Relaxed structures from a DFT study of Al substituting for Si at the Σ5 (210)[001] symmetric tilt grain boundary in fluorite NiSi2

They can include metastable forms and reference structures, such as a clean host or a free molecule. Learned potentials proposed many of the starting structures, and made any amorphous part.

A slab (AlNi84Si167), relaxed in r2SCAN with the first 42 atoms held:
252
Lattice="10.7722 0 0 5.3861 12.0437 0 0 0 38.74" pbc="T T F"
Si 4.012 5.509 17.195
Si 6.872 5.541 17.186
Si 9.374 5.605 17.165
Si 12.158 5.59 17.237
Si 12.091 11.531 17.195
Si 6.681 11.626 17.165
Si 9.465 11.612 17.237
Si 14.951 11.562 17.186
Ni 5.518 3.776 17.561
Ni 10.69 3.77 17.592
Ni 7.997 9.792 17.592
Ni 13.597 9.798 17.561
Si 9.658 1.778 18.172
Si 6.965 7.8 18.172
Si 6.601 1.78 18.279
Si 3.908 7.803 18.279
Si 2.777 2.06 18.673
Si 10.856 8.082 18.673
Si 12.164 4.05 19.293
Si 4.039 4.059 19.288
Ni 2.717 5.968 19.281
Si 9.471 10.072 19.293
Si 12.118 10.081 19.288
Ni 10.796 11.989 19.281
Si 9.286 4.133 19.361
Si 6.593 10.155 19.361
Si 6.804 3.947 19.474
Si 14.883 9.969 19.474
Ni 10.624 0.05 19.753
Ni 7.931 6.073 19.753
Si 1.223 1.742 20.458
Si 4.324 1.721 20.476
Ni 6.716 1.801 20.549
Si 9.167 1.834 20.487
Si 12.403 7.743 20.476
Ni 4.023 7.823 20.549
Si 9.302 7.764 20.458
Si 6.474 7.856 20.487
Ni 10.736 3.636 21.116
Ni 8.043 9.658 21.116
Ni 5.267 3.76 21.173
Ni 13.346 9.782 21.173
Si 9.528 7.623 6.425
Si 9.416 1.772 6.484
Si 7.212 7.993 6.731
Si 1.007 2.166 6.81
Ni 8.122 5.844 7.02
Ni 10.771 0.057 7.135
Si 9.694 4.082 7.502
Si 6.556 4.188 7.543
Ni 8.877 9.54 7.48
Si 6.745 10.284 7.529
Si 12.325 10.177 7.557
Si 14.791 10.249 7.568
Si 4.047 4.214 7.654
Ni 12.293 4.21 7.721
Ni 10.994 8.355 8.078
Ni 2.86 2.288 8.204
Ni 7.958 2.352 8.162
Ni 5.401 8.406 8.164
Si 6.647 0.445 8.507
Si 4.133 0.472 8.628
Si 12.208 6.447 8.59
Si 4.012 6.579 8.624
Si 6.761 6.534 8.741
Si 1.436 0.588 8.78
Si 9.364 0.594 8.786
Al 9.496 6.569 8.753
Ni 8.097 10.842 9.435
Ni 10.792 4.731 9.514
Ni 5.366 4.858 9.519
Ni 13.503 10.844 9.515
Si 9.464 9.017 9.738
Si 1.435 3.001 9.874
Si 6.712 3.034 9.911
Si 9.389 2.979 9.892
Si 4.064 9.012 9.918
Si 6.753 9.033 9.93
Si 12.148 9.018 9.899
Si 4.097 2.975 9.954
Ni 5.443 1.176 10.533
Ni 13.48 7.208 10.519
Ni 10.793 1.211 10.561
Ni 8.072 7.242 10.6
Si 6.749 11.44 11.142
Si 9.467 11.45 11.122
Si 9.438 5.434 11.155
Si 12.155 5.429 11.157
Si 4.033 5.453 11.194
Si 6.749 5.452 11.189
Si 12.132 11.447 11.172
Si 14.844 11.465 11.191
Ni 8.084 3.623 11.747
Ni 10.782 9.644 11.749
Ni 2.74 3.618 11.795
Ni 5.396 9.641 11.764
Si 1.362 1.84 12.322
Si 4.083 1.8 12.309
Si 6.757 1.805 12.308
Si 9.436 1.829 12.32
Si 4.048 7.832 12.3
Si 6.742 7.849 12.346
Si 12.13 7.837 12.284
Si 9.443 7.859 12.323
Ni 2.719 0.039 12.938
Ni 8.089 0.034 12.982
Ni 5.387 6.061 12.989
Ni 10.806 6.061 12.963
Si 6.734 4.253 13.523
Si 9.455 4.268 13.511
Si 6.766 10.284 13.519
Si 14.815 10.274 13.529
Si 4.058 4.246 13.592
Si 12.139 4.254 13.568
Si 9.441 10.273 13.55
Si 12.128 10.268 13.56
Ni 5.416 2.422 14.09
Ni 10.772 2.451 14.099
Ni 13.479 8.447 14.074
Ni 8.089 8.475 14.115
Si 1.378 0.689 14.738
Si 9.429 0.662 14.744
Si 6.736 6.691 14.746
Si 9.461 6.713 14.744
Si 6.758 0.646 14.759
Si 4.04 0.67 14.768
Si 4.052 6.671 14.759
Si 12.119 6.695 14.779
Ni 8.097 4.906 15.27
Ni 5.408 10.927 15.276
Ni 2.699 4.895 15.377
Ni 10.781 10.917 15.359
Si 4.08 3.054 15.944
Si 6.777 3.057 15.86
Si 9.421 3.1 15.857
Si 4.077 9.08 15.853
Si 6.73 9.12 15.862
Si 12.156 9.078 15.939
Si 12.101 3.086 15.954
Si 9.415 9.112 15.958
Ni 2.688 1.304 16.549
Ni 8.099 1.272 16.567
Ni 5.4 7.296 16.565
Ni 10.767 7.327 16.557
Si 12.157 5.449 21.507
Si 4.002 5.647 21.487
Si 9.464 11.47 21.507
Si 12.081 11.669 21.488
Si 9.384 5.471 21.585
Si 6.691 11.493 21.585
Si 6.712 5.463 21.666
Si 14.791 11.485 21.666
Ni 2.716 1.215 22.196
Ni 10.795 7.237 22.196
Ni 8.157 1.229 22.425
Ni 5.464 7.25 22.425
Si 1.356 3.011 22.842
Si 6.722 3.005 22.783
Si 9.435 9.033 22.842
Si 14.801 9.027 22.783
Si 4.016 3.033 22.877
Si 9.463 3.026 22.934
Si 6.771 9.048 22.934
Si 12.095 9.054 22.877
Ni 8.105 4.832 23.442
Ni 2.672 4.867 23.364
Ni 5.412 10.854 23.442
Ni 10.752 10.889 23.364
Si 1.389 0.596 24.016
Si 4.038 0.62 24.006
Si 9.468 6.618 24.017
Si 12.117 6.641 24.006
Si 6.737 0.591 24.079
Si 9.473 0.591 24.109
Si 4.044 6.612 24.079
Si 6.78 6.613 24.11
Ni 5.387 2.394 24.643
Ni 13.466 8.416 24.644
Ni 10.851 2.388 24.691
Ni 8.158 8.41 24.691
Si 4.049 4.213 25.195
Si 6.74 4.181 25.232
Si 9.461 4.191 25.241
Si 12.161 4.219 25.221
Si 6.768 10.213 25.241
Si 9.468 10.241 25.221
Si 12.128 10.235 25.195
Si 14.819 10.203 25.232
Ni 10.803 6.004 25.79
Ni 8.11 12.026 25.79
Ni 5.393 5.978 25.869
Ni 13.472 12 25.869
Si 4.073 1.769 26.446
Si 12.152 7.79 26.446
Si 1.395 1.757 26.468
Si 6.737 1.776 26.458
Si 9.444 1.756 26.452
Si 4.044 7.798 26.458
Si 6.751 7.777 26.452
Si 9.474 7.779 26.468
Ni 2.747 3.576 27.004
Ni 8.096 3.55 27.009
Ni 5.403 9.572 27.009
Ni 10.826 9.598 27.004
Si 9.424 5.38 27.587
Si 12.163 5.386 27.581
Si 6.731 11.402 27.587
Si 9.47 11.408 27.581
Si 6.749 5.339 27.678
Si 4.069 5.362 27.679
Si 12.148 11.384 27.678
Si 14.828 11.361 27.678
Ni 10.785 1.12 28.191
Ni 5.409 1.158 28.22
Ni 8.092 7.141 28.191
Ni 13.488 7.18 28.22
Si 1.338 2.936 28.802
Si 9.417 8.957 28.802
Si 4.052 2.943 28.889
Si 9.452 2.912 28.853
Si 6.759 8.934 28.853
Si 12.131 8.965 28.889
Si 6.771 2.966 28.961
Si 4.078 8.988 28.961
Ni 10.788 4.751 29.221
Ni 8.095 10.773 29.221
Ni 5.402 4.742 29.412
Ni 13.482 10.763 29.411
Si 3.986 0.489 29.996
Si 6.826 0.529 30.021
Si 12.065 6.511 29.996
Si 4.133 6.55 30.022
Si 9.499 0.49 30.105
Si 6.806 6.512 30.105
Si 1.239 0.382 30.212
Si 9.318 6.403 30.212
Ni 2.582 2.252 30.549
Ni 10.661 8.274 30.549
Ni 8.193 2.322 30.627
Ni 5.501 8.344 30.627
Si 9.597 4.099 31.18
Si 12.043 4.113 31.161
Si 6.904 10.121 31.179
Si 9.35 10.135 31.161
Si 4.048 4.039 31.255
Si 12.128 10.06 31.255
Ni 2.701 5.902 31.627
Ni 10.78 11.924 31.626
Si 6.529 1.87 32.075
Si 3.835 7.893 32.074
Si 4.156 1.773 32.237
Si 12.235 7.795 32.237

A slab (AlNi84Si167), relaxed in r2SCAN with the first 42 atoms held:
252
Lattice="10.7722 0 0 5.3861 12.0437 0 0 0 38.74" pbc="T T F"
Si 4.012 5.509 17.195
Si 6.872 5.541 17.186
Si 9.374 5.605 17.165
Si 12.158 5.59 17.237
Si 12.091 11.531 17.195
Si 6.681 11.626 17.165
Si 9.465 11.612 17.237
Si 14.951 11.562 17.186
Ni 5.518 3.776 17.561
Ni 10.69 3.77 17.592
Ni 7.997 9.792 17.592
Ni 13.597 9.798 17.561
Si 9.658 1.778 18.172
Si 6.965 7.8 18.172
Si 6.601 1.78 18.279
Si 3.908 7.803 18.279
Si 2.777 2.06 18.673
Si 10.856 8.082 18.673
Si 12.164 4.05 19.293
Si 4.039 4.059 19.288
Ni 2.717 5.968 19.281
Si 9.471 10.072 19.293
Si 12.118 10.081 19.288
Ni 10.796 11.989 19.281
Si 9.286 4.133 19.361
Si 6.593 10.155 19.361
Si 6.804 3.947 19.474
Si 14.883 9.969 19.474
Ni 10.624 0.05 19.753
Ni 7.931 6.073 19.753
Si 1.223 1.742 20.458
Si 4.324 1.721 20.476
Ni 6.716 1.801 20.549
Si 9.167 1.834 20.487
Si 12.403 7.743 20.476
Ni 4.023 7.823 20.549
Si 9.302 7.764 20.458
Si 6.474 7.856 20.487
Ni 10.736 3.636 21.116
Ni 8.043 9.658 21.116
Ni 5.267 3.76 21.173
Ni 13.346 9.782 21.173
Si 9.519 1.738 6.509
Si 6.82 7.757 6.506
Si 1.123 2.012 6.761
Si 9.194 8.043 6.767
Ni 8.137 5.954 7.138
Ni 5.446 11.972 7.138
Si 9.696 4.136 7.48
Si 6.625 4.195 7.55
Si 7.007 10.154 7.478
Si 14.701 10.216 7.549
Si 4.103 4.176 7.629
Si 12.178 10.199 7.632
Ni 12.163 4.105 7.697
Ni 9.481 10.133 7.699
Ni 8.037 2.37 8.144
Ni 5.341 8.391 8.143
Ni 2.887 2.255 8.202
Ni 10.965 8.275 8.203
Si 4.14 0.371 8.552
Si 6.697 0.511 8.591
Si 12.218 6.391 8.55
Si 4.003 6.53 8.588
Si 1.443 0.541 8.798
Si 9.409 0.556 8.765
Si 6.714 6.58 8.765
Si 9.521 6.562 8.799
Ni 5.394 4.838 9.513
Ni 10.762 4.782 9.518
Ni 8.07 10.803 9.516
Ni 13.473 10.861 9.514
Si 1.409 3.006 9.841
Si 9.489 9.028 9.843
Si 6.738 3.006 9.9
Si 9.413 2.984 9.895
Si 4.044 9.028 9.9
Si 6.718 9.005 9.894
Si 4.093 2.991 9.952
Si 12.173 9.012 9.952
Ni 5.423 1.168 10.508
Ni 13.502 7.189 10.507
Ni 10.793 1.209 10.558
Ni 8.099 7.232 10.558
Si 4.045 5.433 11.185
Si 6.761 5.442 11.185
Si 9.428 5.427 11.176
Si 12.161 5.429 11.155
Si 6.736 11.448 11.175
Si 9.468 11.45 11.156
Si 12.123 11.456 11.185
Si 14.84 11.464 11.185
Ni 8.085 3.612 11.748
Ni 5.392 9.634 11.747
Ni 2.723 3.621 11.784
Ni 10.803 9.643 11.785
Si 1.363 1.839 12.322
Si 4.072 1.802 12.291
Si 6.748 1.8 12.296
Si 9.443 1.826 12.323
Si 4.055 7.822 12.296
Si 6.75 7.848 12.323
Si 12.151 7.824 12.291
Si 9.441 7.861 12.322
Ni 2.72 0.042 12.958
Ni 8.093 0.036 12.978
Ni 5.4 6.057 12.978
Ni 10.799 6.064 12.958
Si 6.737 4.248 13.523
Si 9.455 4.26 13.517
Si 6.761 10.282 13.517
Si 14.816 10.27 13.523
Si 4.058 4.247 13.581
Si 12.137 4.255 13.565
Si 9.444 10.277 13.566
Si 12.137 10.269 13.581
Ni 5.41 2.418 14.076
Ni 10.777 2.451 14.103
Ni 13.489 8.44 14.076
Ni 8.084 8.473 14.103
Si 1.379 0.691 14.747
Si 9.43 0.666 14.745
Si 6.737 6.688 14.745
Si 9.458 6.713 14.747
Si 6.757 0.647 14.755
Si 4.04 0.672 14.778
Si 4.064 6.668 14.755
Si 12.119 6.694 14.778
Ni 8.098 4.904 15.272
Ni 5.405 10.926 15.271
Ni 2.702 4.898 15.369
Ni 10.781 10.919 15.37
Si 4.08 3.054 15.94
Si 6.773 3.056 15.857
Si 9.422 3.098 15.859
Si 4.08 9.078 15.856
Si 6.729 9.12 15.859
Si 12.159 9.075 15.94
Si 12.106 3.088 15.955
Si 9.412 9.11 15.955
Ni 2.688 1.305 16.555
Ni 8.096 1.273 16.565
Ni 5.403 7.295 16.565
Ni 10.767 7.327 16.555
Si 12.157 5.449 21.507
Si 4.001 5.647 21.487
Si 9.463 11.471 21.507
Si 12.082 11.669 21.487
Si 9.384 5.471 21.584
Si 6.691 11.493 21.585
Si 6.712 5.464 21.666
Si 14.791 11.486 21.665
Ni 2.715 1.215 22.198
Ni 10.796 7.236 22.195
Ni 8.157 1.23 22.422
Ni 5.463 7.251 22.425
Si 1.355 3.012 22.843
Si 6.721 3.004 22.784
Si 9.435 9.032 22.841
Si 14.8 9.027 22.783
Si 4.015 3.033 22.877
Si 9.464 3.025 22.933
Si 6.77 9.048 22.932
Si 12.095 9.054 22.876
Ni 8.106 4.83 23.44
Ni 2.671 4.868 23.364
Ni 5.412 10.855 23.442
Ni 10.751 10.888 23.361
Si 1.39 0.596 24.019
Si 4.039 0.618 24.007
Si 9.468 6.616 24.015
Si 12.115 6.642 24.009
Si 6.734 0.592 24.073
Si 9.472 0.594 24.106
Si 4.043 6.613 24.079
Si 6.781 6.611 24.107
Ni 5.386 2.392 24.644
Ni 13.464 8.416 24.644
Ni 10.85 2.389 24.692
Ni 8.158 8.407 24.685
Si 4.05 4.212 25.194
Si 6.739 4.179 25.229
Si 9.458 4.193 25.242
Si 12.16 4.22 25.221
Si 6.771 10.21 25.238
Si 9.468 10.236 25.219
Si 12.125 10.235 25.194
Si 14.815 10.205 25.229
Ni 10.8 6.006 25.792
Ni 8.115 12.021 25.791
Ni 5.395 5.975 25.866
Ni 13.466 12.005 25.859
Si 4.076 1.764 26.45
Si 9.44 1.757 26.45
Si 6.751 7.778 26.448
Si 1.4 1.755 26.464
Si 6.732 1.774 26.467
Si 4.045 7.793 26.453
Si 9.468 7.782 26.47
Si 12.15 7.794 26.451
Ni 2.749 3.572 27
Ni 8.092 3.552 27.008
Ni 5.404 9.569 26.999
Ni 10.821 9.599 27
Si 9.413 5.388 27.587
Si 12.161 5.381 27.578
Si 6.729 11.401 27.582
Si 9.471 11.406 27.593
Si 6.748 5.34 27.679
Si 4.07 5.359 27.676
Si 12.142 11.387 27.676
Si 14.839 11.37 27.65
Ni 10.789 1.124 28.183
Ni 5.41 1.156 28.239
Ni 8.082 7.152 28.194
Ni 13.492 7.168 28.213
Si 1.326 2.946 28.791
Si 9.448 2.912 28.849
Si 9.418 8.967 28.814
Si 4.048 2.946 28.895
Si 6.744 8.937 28.863
Si 4.071 8.982 28.941
Si 12.13 8.963 28.895
Si 6.767 2.965 28.968
Ni 10.777 4.759 29.216
Ni 8.082 10.776 29.223
Ni 5.399 4.747 29.41
Ni 13.507 10.771 29.366
Si 3.956 0.507 29.996
Si 12.055 6.519 29.983
Si 4.127 6.556 30.034
Si 6.836 0.478 30.068
Si 9.493 0.487 30.098
Si 6.789 6.525 30.107
Si 1.232 0.384 30.216
Si 9.294 6.402 30.221
Ni 2.554 2.269 30.542
Ni 8.192 2.317 30.624
Ni 10.64 8.255 30.555
Ni 5.471 8.359 30.64
Si 4.023 4.057 31.249
Si 9.582 4.101 31.17
Si 12.03 4.126 31.154
Si 6.912 10.121 31.188
Si 9.357 10.159 31.17
Al 12.168 10.058 31.337
Ni 2.682 5.908 31.621
Ni 10.723 12.004 31.646
Si 3.705 8.009 32.031
Si 6.526 1.881 32.08
Si 4.136 1.834 32.244
Si 12.139 7.658 32.28
